Relaxed structures from a DFT study of cyclo[CCHCH(O)CHCHCH] adsorbed on Mo(321)

They can include metastable forms and reference structures, such as a clean host or a free molecule. Learned potentials proposed many of the starting structures, and made any amorphous part.

A slab (C6H5Mo66O), relaxed in rev-vdW-DF2 with the first 30 atoms held:
78
Lattice="9.9571 0 0 -1.9914 11.1768 0 0 0 25" pbc="T T F"
Mo 0 0 6
Mo 7.966 1.863 6
Mo 5.974 3.726 6
Mo 3.983 5.588 6
Mo 1.991 7.451 6
Mo 0 9.314 6
Mo 2.987 0.532 6.841
Mo 0.996 2.395 6.841
Mo 8.961 4.258 6.841
Mo 6.97 6.121 6.841
Mo 4.978 7.983 6.841
Mo 2.987 9.846 6.841
Mo 5.974 1.065 7.683
Mo 3.983 2.927 7.683
Mo 1.991 4.79 7.683
Mo 0 6.653 7.683
Mo 7.966 8.516 7.683
Mo 5.974 10.379 7.683
Mo 8.961 1.597 8.525
Mo 6.97 3.46 8.525
Mo 4.978 5.322 8.525
Mo 2.987 7.185 8.525
Mo 0.996 9.048 8.525
Mo -0.996 10.911 8.525
Mo 3.983 0.266 9.366
Mo 1.991 2.129 9.366
Mo 0 3.992 9.366
Mo 7.966 5.854 9.366
Mo 5.974 7.717 9.366
Mo 3.983 9.58 9.366
Mo 6.985 0.802 10.224
Mo 5.011 2.643 10.222
Mo 2.998 4.516 10.219
Mo 1.015 6.388 10.209
Mo -0.98 8.248 10.211
Mo 6.989 10.109 10.214
Mo 6.004 5.022 11.031
Mo 0.04 1.326 11.081
Mo 7.992 3.188 11.109
Mo 4.019 6.9 11.075
Mo 2.028 8.752 11.063
Mo 0.034 10.622 11.069
Mo 3.025 1.84 11.904
Mo 1.034 3.725 11.854
Mo -0.941 5.566 11.902
Mo 6.997 7.42 11.925
Mo 5.01 9.288 11.895
Mo 3.023 11.138 11.894
Mo 4 4.246 12.678
Mo 8.004 9.824 12.749
Mo 8.011 0.472 12.765
Mo 2.003 6.103 12.768
Mo 0.026 7.973 12.782
Mo 6.004 2.358 12.862
Mo 0.999 1.104 13.482
Mo 4.936 6.697 13.512
Mo 2.955 8.537 13.511
Mo 0.967 10.391 13.487
Mo 8.949 2.868 13.569
Mo 6.911 4.862 13.624
Mo 3.974 1.567 14.247
Mo 0.02 5.264 14.19
Mo 7.906 7.31 14.248
Mo 5.924 9.046 14.248
Mo 3.961 10.81 14.229
Mo 2.011 3.495 14.269
C 7.213 3.001 14.854
C 5.898 2.41 15.295
C 5.396 4.891 15.423
O 3.591 3.114 15.629
C 7.712 4.162 15.608
H 4.65 5.68 15.673
C 6.757 5.215 15.831
C 4.968 3.491 15.912
H 6.084 1.577 16.017
H 8.705 4.198 16.099
H 7.014 6.122 16.404
H 5.038 3.487 17.018

A slab (C6H5Mo66O), relaxed in rev-vdW-DF2 with the first 30 atoms held:
78
Lattice="9.9571 0 0 -1.9914 11.1768 0 0 0 25" pbc="T T F"
Mo 0 0 6
Mo 7.966 1.863 6
Mo 5.974 3.726 6
Mo 3.983 5.588 6
Mo 1.991 7.451 6
Mo 0 9.314 6
Mo 2.987 0.532 6.841
Mo 0.996 2.395 6.841
Mo 8.961 4.258 6.841
Mo 6.97 6.121 6.841
Mo 4.978 7.983 6.841
Mo 2.987 9.846 6.841
Mo 5.974 1.065 7.683
Mo 3.983 2.927 7.683
Mo 1.991 4.79 7.683
Mo 0 6.653 7.683
Mo 7.966 8.516 7.683
Mo 5.974 10.379 7.683
Mo 8.961 1.597 8.525
Mo 6.97 3.46 8.525
Mo 4.978 5.322 8.525
Mo 2.987 7.185 8.525
Mo 0.996 9.048 8.525
Mo -0.996 10.911 8.525
Mo 3.983 0.266 9.366
Mo 1.991 2.129 9.366
Mo 0 3.992 9.366
Mo 7.966 5.854 9.366
Mo 5.974 7.717 9.366
Mo 3.983 9.58 9.366
Mo 6.986 0.791 10.215
Mo 4.999 2.666 10.207
Mo 2.997 4.521 10.213
Mo 1.001 6.394 10.228
Mo -0.982 8.246 10.237
Mo 6.994 10.09 10.194
Mo 0.042 1.293 11.066
Mo 8.008 3.175 11.063
Mo 6.007 5.034 11.055
Mo 3.997 6.896 11.059
Mo 2.02 8.782 11.092
Mo 0.037 10.626 11.091
Mo 5.045 0.024 11.857
Mo 3.029 1.825 11.917
Mo 1.035 3.706 11.905
Mo -0.976 5.577 11.924
Mo 6.974 7.423 11.851
Mo 4.993 9.304 11.866
Mo 7.97 0.522 12.703
Mo 5.985 2.373 12.764
Mo 3.994 4.24 12.752
Mo 1.989 6.118 12.766
Mo 0.007 7.975 12.82
Mo 7.964 9.846 12.834
Mo 0.921 1.153 13.54
Mo 8.924 2.944 13.484
Mo 6.925 4.837 13.502
Mo 4.952 6.62 13.462
Mo 3.006 8.587 13.457
Mo 1.034 10.383 13.559
Mo 4.008 1.547 14.219
Mo 1.96 3.463 14.232
Mo -0.02 5.237 14.231
Mo 5.894 8.927 14.251
Mo 4.117 10.977 14.323
Mo 7.881 7.142 14.352
C -0.499 9.503 14.821
C -1.669 10.434 14.987
H 0.714 0.286 15.334
C -0.389 8.322 15.653
O 5.774 10.414 15.657
H 0.596 7.873 15.811
C 7.194 10.07 16.023
C 7.181 8.535 16.207
C 8.457 7.87 16.406
H 6.391 8.21 16.895
H 7.353 10.595 16.984
H 8.565 7.094 17.168

A slab (C6H5Mo66O), relaxed in rev-vdW-DF2 with the first 30 atoms held:
78
Lattice="9.9571 0 0 -1.9914 11.1768 0 0 0 25" pbc="T T F"
Mo 0 0 6
Mo 7.966 1.863 6
Mo 5.974 3.726 6
Mo 3.983 5.588 6
Mo 1.991 7.451 6
Mo 0 9.314 6
Mo 2.987 0.532 6.841
Mo 0.996 2.395 6.841
Mo 8.961 4.258 6.841
Mo 6.97 6.121 6.841
Mo 4.978 7.983 6.841
Mo 2.987 9.846 6.841
Mo 5.974 1.065 7.683
Mo 3.983 2.927 7.683
Mo 1.991 4.79 7.683
Mo 0 6.653 7.683
Mo 7.966 8.516 7.683
Mo 5.974 10.379 7.683
Mo 8.961 1.597 8.525
Mo 6.97 3.46 8.525
Mo 4.978 5.322 8.525
Mo 2.987 7.185 8.525
Mo 0.996 9.048 8.525
Mo -0.996 10.911 8.525
Mo 3.983 0.266 9.366
Mo 1.991 2.129 9.366
Mo 0 3.992 9.366
Mo 7.966 5.854 9.366
Mo 5.974 7.717 9.366
Mo 3.983 9.58 9.366
Mo 6.987 0.805 10.236
Mo 4.996 2.639 10.2
Mo 3.003 4.512 10.21
Mo 1.013 6.383 10.212
Mo -0.981 8.238 10.217
Mo 6.988 10.115 10.213
Mo 5.999 5.031 11.006
Mo 0.031 1.331 11.098
Mo 8.007 3.176 11.076
Mo 4.019 6.893 11.063
Mo 2.027 8.766 11.062
Mo 0.035 10.617 11.065
Mo 3.04 1.837 11.907
Mo 1.052 3.727 11.892
Mo -0.957 5.555 11.928
Mo 6.996 7.445 11.872
Mo 5.023 9.281 11.887
Mo 3.026 11.149 11.896
Mo 4.002 4.248 12.735
Mo 8.016 0.492 12.761
Mo 6.005 2.412 12.822
Mo 2.02 6.128 12.77
Mo 0.004 7.946 12.77
Mo 7.998 9.824 12.787
Mo 1.042 1.073 13.485
Mo 6.933 4.856 13.462
Mo 4.973 6.694 13.468
Mo 2.957 8.544 13.491
Mo 0.967 10.375 13.488
Mo 9.012 2.886 13.752
Mo 3.974 1.569 14.229
Mo 2.015 3.479 14.199
Mo 5.979 8.962 14.238
Mo 3.937 10.832 14.195
Mo 0.024 5.317 14.27
Mo 7.928 7.218 14.314
C 6.853 3.047 14.809
C 7.684 1.954 15.317
H 7.324 0.909 15.428
C 6.853 4.341 15.575
O 8.707 6 15.825
C 8.904 2.277 15.959
C 9.238 3.682 16.018
H 5.923 4.587 16.105
C 8.13 4.7 16.3
H 9.529 1.508 16.419
H 0.204 3.89 16.582
H 7.973 4.848 17.386

A slab (C6H5Mo66O), relaxed in rev-vdW-DF2 with the first 30 atoms held:
78
Lattice="9.9571 0 0 -1.9914 11.1768 0 0 0 25" pbc="T T F"
Mo 0 0 6
Mo 7.966 1.863 6
Mo 5.974 3.726 6
Mo 3.983 5.588 6
Mo 1.991 7.451 6
Mo 0 9.314 6
Mo 2.987 0.532 6.841
Mo 0.996 2.395 6.841
Mo 8.961 4.258 6.841
Mo 6.97 6.121 6.841
Mo 4.978 7.983 6.841
Mo 2.987 9.846 6.841
Mo 5.974 1.065 7.683
Mo 3.983 2.927 7.683
Mo 1.991 4.79 7.683
Mo 0 6.653 7.683
Mo 7.966 8.516 7.683
Mo 5.974 10.379 7.683
Mo 8.961 1.597 8.525
Mo 6.97 3.46 8.525
Mo 4.978 5.322 8.525
Mo 2.987 7.185 8.525
Mo 0.996 9.048 8.525
Mo -0.996 10.911 8.525
Mo 3.983 0.266 9.366
Mo 1.991 2.129 9.366
Mo 0 3.992 9.366
Mo 7.966 5.854 9.366
Mo 5.974 7.717 9.366
Mo 3.983 9.58 9.366
Mo 6.996 0.805 10.207
Mo 4.995 2.655 10.212
Mo 2.995 4.514 10.216
Mo 1.012 6.382 10.223
Mo -0.978 8.253 10.194
Mo 7.001 10.116 10.217
Mo 0.054 1.313 11.074
Mo 8.009 3.165 11.074
Mo 6.003 5.027 11.055
Mo 4.018 6.898 11.062
Mo 2.024 8.752 11.081
Mo 0.047 10.607 11.091
Mo 3.023 1.827 11.901
Mo -0.995 5.597 11.869
Mo 6.979 7.455 11.862
Mo 5.043 9.327 11.867
Mo 3.02 11.142 11.914
Mo 1.007 3.724 11.95
Mo 7.993 0.527 12.763
Mo 5.998 2.374 12.757
Mo 4.004 4.208 12.782
Mo 2.043 6.033 12.784
Mo 0.015 7.926 12.773
Mo 7.995 9.835 12.761
Mo 4.968 6.711 13.437
Mo 0.998 1.052 13.502
Mo 8.943 2.936 13.473
Mo 6.948 4.822 13.456
Mo 2.983 8.533 13.497
Mo 0.97 10.446 13.591
Mo 3.989 1.552 14.244
Mo 7.844 7.184 14.247
Mo 5.948 9.042 14.221
Mo 4 10.882 14.216
Mo 2.03 3.415 14.313
Mo -0.134 5.382 14.362
O 1.118 8.489 14.624
H 2.789 6.443 14.896
C 1.743 6.258 15.287
C 1.509 4.925 15.796
C 1.038 7.523 15.758
C -0.392 7.078 15.98
H -1.121 7.887 16.226
C 0.309 4.755 16.573
C -0.629 5.814 16.64
H 1.508 8.056 16.607
H 0.055 3.789 17.012
H 8.361 5.651 17.12

A slab (C6H5Mo66O), relaxed in rev-vdW-DF2 with the first 30 atoms held:
78
Lattice="9.9571 0 0 -1.9914 11.1768 0 0 0 25" pbc="T T F"
Mo 0 0 6
Mo 7.966 1.863 6
Mo 5.974 3.726 6
Mo 3.983 5.588 6
Mo 1.991 7.451 6
Mo 0 9.314 6
Mo 2.987 0.532 6.841
Mo 0.996 2.395 6.841
Mo 8.961 4.258 6.841
Mo 6.97 6.121 6.841
Mo 4.978 7.983 6.841
Mo 2.987 9.846 6.841
Mo 5.974 1.065 7.683
Mo 3.983 2.927 7.683
Mo 1.991 4.79 7.683
Mo 0 6.653 7.683
Mo 7.966 8.516 7.683
Mo 5.974 10.379 7.683
Mo 8.961 1.597 8.525
Mo 6.97 3.46 8.525
Mo 4.978 5.322 8.525
Mo 2.987 7.185 8.525
Mo 0.996 9.048 8.525
Mo -0.996 10.911 8.525
Mo 3.983 0.266 9.366
Mo 1.991 2.129 9.366
Mo 0 3.992 9.366
Mo 7.966 5.854 9.366
Mo 5.974 7.717 9.366
Mo 3.983 9.58 9.366
Mo 6.982 0.803 10.219
Mo 5.006 2.655 10.241
Mo 3.012 4.512 10.216
Mo 1.022 6.383 10.211
Mo -0.975 8.245 10.204
Mo 6.989 10.109 10.206
Mo 0.04 1.321 11.072
Mo 7.994 3.183 11.098
Mo 5.996 5.019 11.053
Mo 4.022 6.886 11.079
Mo 2.03 8.75 11.062
Mo 0.04 10.617 11.062
Mo 3.029 1.839 11.918
Mo 1.045 3.731 11.871
Mo -0.944 5.57 11.892
Mo 7.001 7.431 11.914
Mo 5.013 9.287 11.886
Mo 3.022 11.136 11.894
Mo 8.018 9.835 12.738
Mo 8.012 0.462 12.76
Mo 4.026 4.243 12.758
Mo 2.023 6.109 12.761
Mo 0.038 7.979 12.774
Mo 6.05 2.346 12.851
Mo 1 1.08 13.484
Mo 4.987 6.717 13.517
Mo 2.96 8.533 13.506
Mo 0.969 10.364 13.499
Mo 8.921 2.829 13.554
Mo 6.96 4.895 13.629
Mo 4.031 1.542 14.226
Mo 1.785 3.503 14.238
Mo -0.017 5.258 14.205
Mo 7.93 7.357 14.247
Mo 5.946 9.054 14.248
Mo 3.95 10.795 14.222
C 7.23 3.04 14.859
O 3.769 3.572 14.909
C 5.885 2.554 15.316
C 5.57 5.081 15.444
C 7.832 4.175 15.582
C 4.971 3.719 15.741
H 4.886 5.923 15.71
C 6.95 5.284 15.84
H 5.986 1.776 16.105
H 8.831 4.14 16.07
H 7.29 6.171 16.403
H 4.632 3.631 16.791
